Relaxed structures from a DFT study of an O vacancy holding one H in amorphous In-Zn oxide (In:Zn = 1:5)

They can include metastable forms and reference structures, such as a clean host or a free molecule. Learned potentials proposed many of the starting structures, and made any amorphous part.

A periodic cell (HIn12O77Zn60, charge +1), relaxed in HSE06:
150
Lattice="12.2385 0 0 0 12.2385 0 0 0 12.2385" pbc="T T T"
Zn 7.574 3.386 0.019
Zn 6.119 6.366 0.028
Zn 8.73 8.143 0.007
Zn 6.067 9.785 0.02
O 9.225 10.065 0.085
Zn 3.162 4.787 0.153
O 11.976 8.744 0.312
O 11.305 3.192 0.434
Zn 0.938 6.359 0.359
O 2.017 1.762 0.491
Zn 10.077 4.992 0.476
Zn 1.175 0.031 0.709
Zn 6.299 0.144 0.741
In 10.254 1.413 0.736
Zn 4.071 2.086 0.786
Zn 1.034 3.465 0.777
O 6.476 2.058 0.855
O 11.461 11.959 1.038
O 8.363 4.577 1.36
O 4.444 0.201 1.455
O 11.498 5.97 1.532
Zn 3.697 10.565 1.541
O 4.311 3.874 1.625
Zn 1.04 9.187 1.677
Zn 10.936 7.867 1.786
O 6.771 10.646 1.764
O 1.893 7.419 1.864
Zn 8.663 10.073 1.939
O 6.072 6.42 2.036
In 4.039 7.177 2.037
O 9.016 8.107 1.975
O 1.844 10.929 2.075
Zn 6.012 4.495 2.312
O 9.187 1.358 2.509
Zn 7.379 2.008 2.554
O 1.277 3.508 2.812
O 4.335 9.078 2.822
Zn 7.71 7.043 2.911
Zn 11.123 11.217 2.858
Zn 11.961 4.704 2.961
O 11.736 9.339 2.977
Zn 8.989 4.35 3.082
Zn 3.139 3.98 3.162
Zn 4.453 0.426 3.387
O 7.105 3.703 3.724
O 3.497 5.915 3.665
Zn 1.658 6.713 3.701
In 6.093 10.108 3.651
O 9.307 10.727 3.686
O 6.4 0.845 3.831
Zn 1.576 11.584 3.946
O 11.826 0.559 3.973
O 2.708 0.896 4.047
Zn 10.327 1.904 4.016
Zn 0.995 1.988 3.959
O 10.56 3.771 3.96
O 8.759 5.99 4.216
O 7.181 8.46 4.22
Zn 8.148 12.204 4.465
O 0.241 5.734 4.613
O 4.439 10.991 4.589
O 4.324 3.328 4.675
Zn 0.127 8.961 4.737
Zn 3.49 9.269 4.703
Zn 6.034 2.422 4.942
O 1.914 8.209 4.97
Zn 10.57 6.024 5.119
In 9.084 9.151 5.154
Zn 4.434 5.21 5.302
O 0.587 10.757 5.396
O 9.492 0.932 5.542
O 10.829 7.993 5.54
Zn 3.218 2.014 5.648
O 7.07 10.965 5.553
In 7.798 4.79 5.678
O 1.369 2.551 5.789
Zn 1.069 4.486 5.87
Zn 6.272 7.811 5.882
In 11.168 11.974 6.018
O 6.071 5.876 6.163
Zn 5.261 11.668 6.235
O 4.355 8.294 6.281
O 7.32 2.869 6.404
O 2.871 5.201 6.474
Zn 2.599 7.133 6.51
O 4.8 1.297 6.738
O 9.521 5.403 6.743
O 7.903 8.423 6.801
O 9.87 10.472 6.779
Zn 8.69 1.563 7.197
Zn 11.824 7.973 7.243
Zn 1.261 10.867 7.289
O 3.139 11.026 7.294
In 7.816 10.514 7.54
O 0.158 4.148 7.561
O 0.107 0.309 7.653
Zn 0.661 2.23 7.771
Zn 5.961 2.656 7.761
Zn 8.97 7.048 7.753
O 1.211 7.106 7.848
Zn 3.273 4.027 7.982
Zn 10.453 4.218 7.978
Zn 3.41 0.529 8.059
In 4.231 9.368 8.099
O 5.744 10.82 8.064
Zn 5.807 6.057 8.286
O 0.212 9.61 8.25
O 2.576 2.229 8.45
O 9.743 2.518 8.434
O 5.146 4.267 8.431
O 7.993 0.146 8.569
O 10.496 7.763 8.682
Zn 10.488 9.764 8.704
O 7.621 6.391 8.981
In 0.772 5.469 9.098
O 5.218 7.784 9.164
O 8.341 9.642 9.392
Zn 1.152 8.44 9.493
In 5.991 0.122 9.553
O 6.494 2.145 9.605
O 2.7 5.02 9.593
Zn 12.069 0.128 9.682
O 11.094 4.99 9.74
Zn 7.105 8.178 9.73
O 2.92 9.156 9.727
Zn 8.515 2.105 9.881
O 3.939 0.211 9.958
O 0.225 2.039 9.969
H 2.868 4.316 10.244
O 10.784 11.043 10.173
Zn 5.362 3.635 10.327
Zn 8.31 5.336 10.409
Zn 10.921 6.918 10.401
In 2.278 1.683 10.579
Zn 11.063 3.236 10.605
O 0.64 6.96 10.674
In 8.714 11.285 10.677
Zn 3.054 10.844 10.768
Zn 4.012 7.976 10.87
O 9.078 3.658 11.01
O 1.426 11.881 10.975
O 3.743 3.146 11.231
O 6.545 4.805 11.292
O 6.639 11.431 11.287
O 9.052 0.949 11.402
O 9.46 6.534 11.546
O 6.83 8.111 11.702
Zn 11.198 10.354 11.983
O 4.123 9.742 12.066
O 4.103 6.591 12.214

A periodic cell (HIn12O77Zn60, charge +1), relaxed in r2SCAN:
150
Lattice="12.2385 0 0 0 12.2385 0 0 0 12.2385" pbc="T T T"
Zn 6.055 9.785 0.034
O 9.386 10.016 0.068
O 11.463 3.179 0.245
O 2.068 1.718 0.297
Zn 0.735 6.813 0.32
Zn 10.277 4.877 0.388
O 12.008 8.692 0.37
Zn 1.101 0.097 0.656
Zn 4.106 1.835 0.679
Zn 1.127 3.456 0.704
Zn 6.419 0.119 0.785
O 6.487 2.017 0.847
In 10.159 1.605 0.862
H 4.265 3.998 0.947
O 11.408 12.082 1.067
O 8.974 3.708 1.341
O 4.51 0.107 1.472
Zn 3.667 10.551 1.536
O 11.505 6.011 1.553
Zn 1.025 9.308 1.737
O 6.855 10.631 1.737
O 4.402 3.623 1.838
In 4.008 7.201 1.95
O 1.892 7.512 1.858
Zn 10.899 7.902 1.884
Zn 8.761 10.099 1.894
O 6.066 6.362 2.021
O 8.985 8.101 1.973
O 1.846 11.016 2.096
Zn 7.406 2.07 2.539
O 9.139 1.19 2.7
O 1.256 3.484 2.72
Zn 5.855 4.576 2.68
O 4.369 9.083 2.792
Zn 11.089 11.309 2.841
Zn 11.985 4.727 2.944
Zn 7.648 7.122 2.923
Zn 9.012 4.451 3.035
O 11.709 9.394 2.991
Zn 3.041 3.968 3.231
Zn 4.457 0.468 3.386
O 3.518 5.892 3.602
In 6.129 10.177 3.636
Zn 1.671 6.758 3.665
O 9.315 10.707 3.682
O 6.374 0.893 3.81
O 7.158 3.733 3.765
Zn 0.968 1.995 3.933
O 11.805 0.611 4.009
O 2.726 0.957 4.044
O 10.587 3.857 4.031
Zn 1.6 11.626 3.967
Zn 10.31 1.993 4.088
O 8.754 6.016 4.148
O 7.151 8.483 4.238
Zn 8.202 0.024 4.365
O 0.294 5.765 4.583
O 4.447 11.017 4.583
O 4.358 3.394 4.666
Zn 0.126 8.985 4.742
Zn 3.497 9.315 4.666
O 1.932 8.242 4.937
Zn 6.033 2.377 5.019
Zn 10.597 5.992 5.093
In 9.086 9.174 5.162
Zn 4.423 5.256 5.331
O 0.601 10.775 5.38
O 10.831 7.973 5.514
O 7.103 11.044 5.54
O 9.482 0.969 5.577
Zn 3.228 2.067 5.684
O 1.382 2.614 5.726
In 7.797 4.808 5.666
Zn 1.093 4.534 5.859
Zn 6.253 7.862 5.898
In 11.172 12.009 6.03
O 6.069 5.913 6.175
Zn 5.291 11.72 6.216
O 4.348 8.325 6.263
O 7.303 2.912 6.467
O 2.886 5.259 6.523
Zn 2.604 7.198 6.498
O 4.838 1.351 6.703
O 9.513 5.441 6.719
O 7.883 8.461 6.816
O 9.875 10.488 6.784
Zn 8.671 1.585 7.212
Zn 11.817 7.984 7.213
O 3.159 11.067 7.243
Zn 1.284 10.881 7.26
O 0.113 4.155 7.488
O 0.173 0.32 7.638
In 7.823 10.589 7.555
Zn 0.663 2.246 7.704
Zn 8.953 7.08 7.737
Zn 5.907 2.722 7.806
O 1.217 7.13 7.828
Zn 10.413 4.21 7.927
Zn 3.381 0.535 8.055
Zn 3.263 4.183 8.111
In 4.241 9.417 8.084
O 5.739 10.895 8.071
O 0.201 9.632 8.192
O 2.65 2.286 8.276
Zn 5.838 6.132 8.273
O 9.836 2.468 8.434
O 5.14 4.368 8.536
O 7.981 0.218 8.621
O 10.484 7.79 8.661
Zn 10.48 9.797 8.689
In 0.741 5.466 9.046
O 7.639 6.428 9.014
O 5.24 7.838 9.169
O 8.343 9.68 9.403
Zn 1.142 8.505 9.453
In 5.911 0.155 9.614
O 6.449 2.177 9.627
Zn 12.181 0.097 9.7
O 11.053 4.992 9.688
Zn 7.125 8.23 9.748
O 2.909 9.218 9.696
Zn 8.514 2.011 9.844
O 2.378 4.539 9.835
O 0.316 2.013 9.87
O 3.792 0.29 10.007
O 10.757 11.106 10.102
Zn 10.859 6.894 10.342
In 2.371 2.239 10.43
Zn 11.054 3.15 10.448
Zn 5.454 3.725 10.404
Zn 8.358 5.315 10.378
O 0.61 7.016 10.594
In 8.748 11.298 10.749
Zn 2.919 10.902 10.806
O 9.078 3.616 10.867
Zn 4.019 8.078 10.852
O 1.078 11.372 11.154
O 6.636 11.412 11.291
O 6.674 4.812 11.423
O 8.969 0.984 11.516
O 3.984 3.208 11.484
O 9.497 6.452 11.614
Zn 2.759 5.021 11.714
O 6.867 8.12 11.731
Zn 11.441 10.409 11.867
O 4.11 9.755 12.05
O 4.064 6.587 12.104
Zn 7.643 3.255 12.193
Zn 6.101 6.396 12.232
Zn 8.801 8.13 12.225

A periodic cell (HIn12O77Zn60, charge +1), relaxed in HSE06:
150
Lattice="12.2385 0 0 0 12.2385 0 0 0 12.2385" pbc="T T T"
Zn 6.092 6.396 0.001
Zn 6.063 9.793 0.032
O 9.37 10.013 0.074
O 2.038 1.722 0.274
O 11.44 3.166 0.25
Zn 0.726 6.797 0.336
Zn 10.27 4.884 0.4
O 11.998 8.688 0.372
Zn 1.095 0.083 0.637
Zn 4.04 1.81 0.666
Zn 1.105 3.473 0.709
Zn 6.399 0.124 0.784
In 10.16 1.59 0.838
O 6.528 2.01 0.854
H 4.284 3.946 0.913
O 11.403 12.078 1.061
O 8.959 3.741 1.345
O 4.5 0.112 1.476
Zn 3.671 10.542 1.542
O 11.493 6.008 1.573
Zn 1.015 9.299 1.739
O 4.411 3.609 1.817
O 6.836 10.63 1.754
O 1.896 7.514 1.868
Zn 10.89 7.905 1.882
Zn 8.736 10.081 1.9
O 6.061 6.358 2.027
In 4.002 7.192 1.953
O 8.973 8.093 1.969
O 1.846 11.006 2.088
Zn 7.431 2.063 2.544
Zn 5.87 4.557 2.645
O 9.17 1.194 2.671
O 1.26 3.487 2.729
O 4.372 9.064 2.795
Zn 11.08 11.316 2.84
Zn 7.646 7.118 2.938
Zn 11.986 4.723 2.963
O 11.702 9.399 2.989
Zn 9.024 4.428 3.058
Zn 3.055 3.98 3.2
Zn 4.469 0.46 3.392
O 3.517 5.896 3.598
In 6.126 10.158 3.641
Zn 1.675 6.761 3.676
O 9.307 10.7 3.684
O 6.39 0.896 3.82
O 7.162 3.736 3.763
Zn 1.579 11.642 3.948
O 11.826 0.609 4.011
O 2.733 0.952 4.043
Zn 0.986 2.009 3.952
O 10.595 3.838 4.037
Zn 10.321 1.974 4.077
O 8.748 6.005 4.155
O 7.156 8.487 4.247
Zn 8.201 0.013 4.379
O 0.286 5.77 4.593
O 4.46 11.004 4.574
O 4.365 3.4 4.653
Zn 0.118 8.997 4.738
Zn 3.512 9.29 4.669
O 1.924 8.246 4.946
Zn 6.042 2.394 5.006
Zn 10.587 6.013 5.098
In 9.08 9.193 5.177
Zn 4.42 5.253 5.331
O 0.592 10.784 5.375
O 10.82 7.994 5.52
O 7.102 11.029 5.543
O 9.496 0.956 5.57
Zn 3.241 2.07 5.667
O 1.4 2.625 5.738
In 7.795 4.816 5.667
Zn 1.093 4.543 5.878
Zn 6.258 7.863 5.907
In 11.176 12.008 6.032
O 6.075 5.915 6.17
Zn 5.288 11.717 6.215
O 4.348 8.329 6.28
O 7.3 2.929 6.458
O 2.894 5.267 6.528
Zn 2.592 7.201 6.507
O 4.834 1.35 6.702
O 9.503 5.444 6.718
O 7.887 8.473 6.817
O 9.869 10.503 6.781
Zn 8.673 1.594 7.193
Zn 11.807 7.982 7.227
Zn 1.285 10.884 7.247
O 3.161 11.07 7.257
O 0.124 4.158 7.507
O 0.165 0.318 7.632
In 7.821 10.596 7.556
Zn 0.674 2.245 7.709
Zn 8.95 7.084 7.741
Zn 5.913 2.717 7.804
O 1.202 7.115 7.832
Zn 10.423 4.215 7.924
Zn 3.409 0.537 8.08
Zn 3.264 4.182 8.115
In 4.245 9.428 8.086
O 5.74 10.893 8.071
O 0.208 9.629 8.183
O 2.652 2.281 8.301
Zn 5.843 6.123 8.283
O 9.823 2.48 8.415
O 5.14 4.361 8.536
O 7.968 0.224 8.589
O 10.472 7.804 8.666
Zn 10.485 9.809 8.679
O 7.639 6.432 9.016
In 0.737 5.469 9.062
O 5.237 7.845 9.159
Zn 1.152 8.5 9.445
O 8.326 9.7 9.4
In 5.935 0.144 9.615
O 6.45 2.161 9.618
Zn 12.18 0.093 9.703
O 11.056 4.996 9.687
Zn 7.12 8.234 9.74
O 2.918 9.216 9.686
Zn 8.519 2.007 9.831
O 2.375 4.549 9.831
O 0.308 2.014 9.873
O 3.837 0.272 10.007
O 10.756 11.095 10.107
Zn 10.864 6.897 10.339
In 2.342 2.287 10.429
Zn 5.456 3.702 10.402
Zn 8.35 5.323 10.397
Zn 11.046 3.159 10.453
O 0.609 7.02 10.596
Zn 2.93 10.905 10.79
In 8.757 11.287 10.757
O 9.066 3.613 10.856
Zn 4.034 8.094 10.853
O 1.087 11.366 11.14
O 6.654 11.42 11.296
O 6.659 4.813 11.421
O 9.011 0.972 11.481
O 3.977 3.196 11.479
O 9.502 6.459 11.61
Zn 2.76 5.034 11.72
O 6.858 8.121 11.722
Zn 11.429 10.405 11.875
O 4.119 9.766 12.049
O 4.068 6.609 12.116
Zn 7.65 3.272 12.197
Zn 8.784 8.124 12.229

A periodic cell (HIn12O77Zn60, charge +1), relaxed in r2SCAN:
150
Lattice="12.2385 0 0 0 12.2385 0 0 0 12.2385" pbc="T T T"
Zn 6.172 6.43 0.005
Zn 0.985 7.709 0.046
Zn 8.869 8.122 0.039
Zn 6.187 9.818 -0.001
O 11.322 8.347 0.1
O 9.158 10.106 0.104
H 1.584 9.357 0.153
O 11.389 3.092 0.301
Zn 10.157 4.793 0.351
O 2.145 1.67 0.469
Zn 1.206 12.171 0.648
Zn 6.374 0.164 0.79
Zn 4.237 2.065 0.799
In 10.112 1.478 0.873
O 6.432 2.086 0.912
Zn 0.856 2.872 1.014
O 11.472 11.942 1.027
O 8.902 3.526 1.436
O 4.494 0.168 1.453
O 4.125 3.974 1.5
Zn 3.747 10.567 1.485
Zn 1.201 9.32 1.827
O 6.81 10.666 1.768
O 1.828 7.353 1.863
Zn 10.848 7.69 1.942
O 10.919 5.737 1.96
O 6.063 6.346 1.997
In 3.997 7.109 1.986
O 8.938 8.135 2.035
Zn 8.7 10.105 1.97
O 1.95 11.062 2.183
Zn 5.75 4.449 2.409
Zn 7.531 2.188 2.554
O 9.144 1.058 2.7
O 1.233 3.462 2.81
O 4.309 9.039 2.767
O 11.803 9.281 2.841
Zn 9.211 4.675 2.909
Zn 7.6 7.091 2.92
Zn 11.162 11.256 2.873
Zn 3.093 3.974 3.144
Zn 11.957 4.627 3.134
Zn 4.481 0.496 3.364
In 6.072 10.126 3.627
O 7.056 3.834 3.669
O 3.482 5.899 3.689
Zn 1.633 6.686 3.704
O 9.417 10.654 3.715
O 6.402 0.918 3.77
O 11.786 0.621 3.991
O 2.766 0.996 4.088
Zn 0.973 1.959 4.073
Zn 10.26 1.958 4.104
Zn 1.742 11.623 4.05
O 10.471 3.809 4.183
O 8.769 6.079 4.18
O 7.111 8.455 4.237
Zn 8.194 12.221 4.322
O 4.331 3.374 4.62
O 4.406 11.01 4.554
O 0.311 5.698 4.704
Zn 0.128 8.967 4.689
Zn 3.489 9.27 4.658
Zn 6.057 2.451 4.894
O 1.919 8.209 4.933
In 9.082 9.085 5.126
Zn 10.609 5.966 5.153
O 0.594 10.763 5.322
Zn 4.429 5.201 5.365
O 10.867 7.957 5.477
O 7.101 11.009 5.471
O 9.459 0.902 5.584
In 7.84 4.789 5.58
Zn 3.253 2.105 5.71
O 1.394 2.603 5.832
Zn 6.258 7.801 5.895
Zn 1.161 4.534 6.013
In 11.148 11.959 6.016
Zn 5.326 11.74 6.148
O 6.094 5.863 6.171
O 4.352 8.292 6.241
O 7.342 2.895 6.37
Zn 2.63 7.136 6.487
O 4.846 1.347 6.699
O 2.958 5.197 6.656
O 9.523 5.435 6.752
O 7.902 8.411 6.798
O 9.898 10.412 6.768
Zn 8.72 1.627 7.199
Zn 11.794 7.919 7.211
Zn 1.284 10.905 7.224
O 3.158 11.046 7.196
In 7.866 10.548 7.487
O 0.129 0.301 7.637
O 0.184 4.17 7.644
Zn 5.94 2.74 7.696
Zn 0.663 2.233 7.804
O 1.216 7.082 7.788
Zn 8.98 7.066 7.774
Zn 3.434 0.525 7.996
Zn 10.485 4.316 8.021
In 4.289 9.423 8.035
O 5.799 10.881 7.98
O 0.188 9.628 8.1
Zn 5.837 6.098 8.243
Zn 3.249 4.11 8.332
O 2.624 2.224 8.404
O 9.847 2.554 8.422
O 5.165 4.323 8.515
O 8.098 0.153 8.593
O 10.519 7.735 8.723
Zn 10.504 9.737 8.72
O 7.627 6.403 8.997
O 5.273 7.831 9.133
In 0.838 5.492 9.192
Zn 1.235 8.536 9.268
O 8.383 9.66 9.364
In 6.035 0.145 9.525
O 6.606 2.16 9.488
Zn 12.135 0.073 9.696
Zn 7.16 8.211 9.73
O 2.978 9.209 9.662
Zn 8.593 2.068 9.836
O 11.141 5.045 9.847
O 3.981 0.179 9.873
O 0.278 1.991 9.921
O 2.495 4.688 10.064
O 10.854 10.986 10.216
Zn 5.557 3.575 10.315
Zn 8.326 5.319 10.367
In 2.372 1.741 10.526
Zn 11.092 3.169 10.464
O 0.718 7.161 10.523
Zn 10.907 7.007 10.551
In 8.761 11.317 10.658
Zn 4.09 8.061 10.826
Zn 3.115 10.86 10.763
O 9.092 3.654 10.935
O 1.493 11.894 10.941
O 4.053 2.866 11.245
O 6.682 11.489 11.288
O 9.045 0.984 11.44
O 6.595 4.786 11.408
O 9.39 6.381 11.643
Zn 3.556 4.738 11.722
O 6.92 8.124 11.7
O 4.243 9.761 12.013
O 4.109 6.603 12.117
Zn 11.134 10.272 12.076
Zn 7.608 3.286 12.21

A periodic cell (HIn12O77Zn60, charge +1), relaxed in HSE06:
150
Lattice="12.2385 0 0 0 12.2385 0 0 0 12.2385" pbc="T T T"
Zn 6.163 6.422 0.012
Zn 0.973 7.711 0.044
Zn 8.855 8.113 0.036
Zn 6.188 9.813 0.001
O 11.313 8.338 0.104
H 1.546 9.383 0.146
O 9.151 10.103 0.105
O 11.382 3.069 0.304
Zn 10.149 4.781 0.353
O 2.131 1.665 0.453
Zn 1.203 12.161 0.637
Zn 6.358 0.155 0.794
Zn 4.235 2.071 0.786
In 10.111 1.466 0.855
O 6.436 2.076 0.906
Zn 0.855 2.87 1.015
O 11.468 11.942 1.024
O 8.893 3.527 1.429
O 4.487 0.174 1.462
O 4.132 3.969 1.501
Zn 3.751 10.565 1.494
Zn 1.199 9.313 1.847
O 6.795 10.655 1.782
O 1.834 7.36 1.856
Zn 10.832 7.681 1.934
O 10.917 5.724 1.961
O 6.056 6.353 2.003
In 3.996 7.115 1.985
O 8.922 8.12 2.022
Zn 8.681 10.08 1.971
O 1.949 11.056 2.181
Zn 5.756 4.458 2.408
Zn 7.537 2.183 2.544
O 9.161 1.059 2.679
O 1.236 3.47 2.802
O 4.317 9.029 2.774
O 11.792 9.279 2.842
Zn 9.232 4.649 2.916
Zn 7.599 7.09 2.94
Zn 11.148 11.257 2.867
Zn 3.099 3.984 3.136
Zn 11.956 4.627 3.146
Zn 4.481 0.478 3.373
In 6.078 10.113 3.635
O 7.061 3.829 3.665
O 3.487 5.906 3.677
Zn 1.646 6.697 3.708
O 9.406 10.648 3.711
O 6.412 0.917 3.776
O 11.816 0.615 3.992
Zn 1.684 11.653 4.028
O 2.763 0.99 4.096
Zn 10.273 1.935 4.091
Zn 0.987 1.985 4.086
O 10.487 3.785 4.18
O 8.764 6.055 4.178
O 7.124 8.464 4.249
Zn 8.197 12.221 4.326
O 4.338 3.382 4.616
O 4.433 10.999 4.555
O 0.306 5.711 4.7
Zn 0.116 8.973 4.687
Zn 3.503 9.259 4.663
Zn 6.067 2.462 4.88
O 1.913 8.22 4.933
Zn 10.598 5.991 5.149
In 9.076 9.12 5.151
O 0.574 10.767 5.326
Zn 4.427 5.203 5.366
O 10.848 7.978 5.488
O 7.116 11.001 5.48
O 9.477 0.894 5.58
In 7.839 4.79 5.58
Zn 3.263 2.109 5.699
O 1.41 2.622 5.838
Zn 6.267 7.804 5.904
Zn 1.16 4.551 6.024
In 11.152 11.96 6.028
Zn 5.341 11.74 6.148
O 6.104 5.865 6.164
O 4.355 8.298 6.255
O 7.342 2.905 6.365
Zn 2.619 7.149 6.494
O 4.845 1.342 6.699
O 2.962 5.215 6.654
O 9.519 5.432 6.746
O 7.905 8.428 6.806
O 9.89 10.432 6.775
Zn 8.726 1.633 7.184
Zn 11.785 7.933 7.226
Zn 1.283 10.904 7.215
O 3.158 11.043 7.215
In 7.865 10.557 7.5
O 0.129 0.304 7.63
Zn 5.946 2.73 7.696
O 0.196 4.177 7.656
Zn 0.684 2.237 7.812
O 1.203 7.083 7.789
Zn 8.977 7.063 7.77
Zn 3.462 0.523 8.01
Zn 10.495 4.311 8.012
In 4.296 9.431 8.036
O 5.8 10.884 7.986
O 0.19 9.633 8.109
Zn 5.843 6.089 8.246
Zn 3.251 4.115 8.339
O 2.634 2.22 8.422
O 9.844 2.555 8.414
O 5.169 4.314 8.508
O 8.091 0.156 8.59
O 10.506 7.747 8.726
Zn 10.502 9.746 8.723
O 7.63 6.4 8.996
O 5.275 7.836 9.122
In 0.834 5.504 9.193
Zn 1.242 8.535 9.268
O 8.369 9.675 9.368
In 6.049 0.134 9.534
O 6.598 2.143 9.487
Zn 12.137 0.07 9.691
Zn 7.158 8.207 9.723
O 2.988 9.205 9.651
Zn 8.594 2.057 9.827
O 11.151 5.04 9.845
O 4.004 0.176 9.883
O 0.288 1.988 9.926
O 2.509 4.752 10.044
O 10.845 10.99 10.22
Zn 5.547 3.558 10.306
Zn 8.314 5.317 10.382
In 2.372 1.717 10.526
Zn 11.098 3.167 10.465
Zn 10.905 6.999 10.544
O 0.71 7.164 10.521
In 8.761 11.309 10.668
Zn 4.105 8.065 10.821
Zn 3.123 10.853 10.752
O 9.088 3.643 10.925
O 1.503 11.891 10.928
O 4.025 2.88 11.236
O 6.688 11.486 11.291
O 9.056 0.972 11.429
O 6.581 4.777 11.405
O 9.392 6.375 11.639
Zn 3.546 4.752 11.713
O 6.91 8.117 11.691
O 4.242 9.761 12.018
O 4.108 6.612 12.128
Zn 11.124 10.262 12.073
Zn 7.608 3.283 12.206
